Relaxed surfaces of V3Cu4 (I4/mmm)

Miller indices refer to the conventional cell with roughly a = 3.0 Å, c = 19.8 Å. A slab's termination, or an adsorbate's site, needn't be the most stable one. Unless it was free, the lattice is the bulk crystal's, which may come from another functional.

A (001) slab (16 Cu and 12 V atoms), relaxed in r2SCAN:
28
Lattice="4.2656 0 0 0 4.2656 0 0 0 32.495" pbc="T T F"
Cu 0 0 7.378
Cu 2.133 2.133 7.378
Cu 2.133 0 8.552
Cu 0 2.133 8.552
V 0 0 10.024
V 2.133 2.133 10.024
V 2.133 0 11.436
V 0 2.133 11.436
V 0 0 12.845
V 2.133 2.133 12.845
Cu 2.133 0 14.317
Cu 0 2.133 14.317
Cu 0 0 15.606
Cu 2.133 2.133 15.606
Cu 2.133 0 16.889
Cu 0 2.133 16.889
Cu 0 0 18.178
Cu 2.133 2.133 18.178
V 2.133 0 19.65
V 0 2.133 19.65
V 0 0 21.059
V 2.133 2.133 21.059
V 2.133 0 22.471
V 0 2.133 22.471
Cu 0 0 23.943
Cu 2.133 2.133 23.943
Cu 2.133 0 25.117
Cu 0 2.133 25.117

A (105) slab (40 Cu and 30 V atoms), relaxed in r2SCAN with the first 26 atoms held:
70
Lattice="6.0325 0 0 -1.5081 12.2142 0 0 0 26.1054" pbc="T T F"
Cu 1.508 2.344 11.037
Cu 4.524 2.344 11.037
Cu 0 0.402 11.429
Cu 3.016 0.402 11.429
V 0 10.527 11.707
V 3.016 10.527 11.707
V 1.508 8.49 12.026
V 4.524 8.49 12.026
V 0 6.453 12.344
V 3.016 6.453 12.344
Cu 1.508 4.364 12.622
Cu 4.524 4.364 12.622
Cu 0 2.422 13.015
Cu 3.016 2.422 13.015
Cu 1.508 0.482 13.409
Cu 4.524 0.482 13.409
Cu 1.508 10.754 13.802
Cu 4.524 10.754 13.802
V 0 8.665 14.08
V 3.016 8.665 14.08
V 1.508 6.628 14.398
V 4.524 6.628 14.398
V 0 4.591 14.717
V 3.016 4.591 14.717
Cu 1.508 2.502 14.995
Cu 4.524 2.502 14.995
V 2.967 0.054 7.431
V 5.984 0.054 7.431
V -0.007 10.171 7.714
V 3.009 10.171 7.714
Cu 1.491 8.002 7.935
Cu 4.507 8.002 7.935
Cu -0.011 6.084 8.33
Cu 3.005 6.084 8.33
Cu 1.501 4.154 8.724
Cu 4.517 4.154 8.724
Cu -0.002 2.225 9.033
Cu 3.014 2.225 9.033
V 1.503 0.181 9.35
V 4.519 0.181 9.35
V 1.488 10.377 9.639
V 4.504 10.377 9.639
V -0.018 8.301 9.946
V 2.998 8.301 9.946
Cu 1.501 6.196 10.265
Cu 4.517 6.196 10.265
Cu -0.003 4.265 10.648
Cu 3.013 4.265 10.648
Cu 0.001 0.586 15.403
Cu 3.017 0.586 15.403
Cu 0 10.861 15.762
Cu 3.017 10.861 15.762
Cu 1.51 8.924 16.164
Cu 4.526 8.924 16.164
V 0 6.811 16.479
V 3.016 6.811 16.479
V 1.51 4.774 16.78
V 4.527 4.774 16.78
V -0.005 2.78 17.125
V 3.011 2.78 17.125
Cu 1.509 0.65 17.353
Cu 4.525 0.65 17.353
Cu 1.509 10.95 17.696
Cu 4.526 10.95 17.696
Cu 0.002 9.026 18.095
Cu 3.018 9.026 18.095
Cu 1.51 7.098 18.48
Cu 4.526 7.098 18.48
V 0.002 4.927 18.701
V 3.019 4.927 18.701
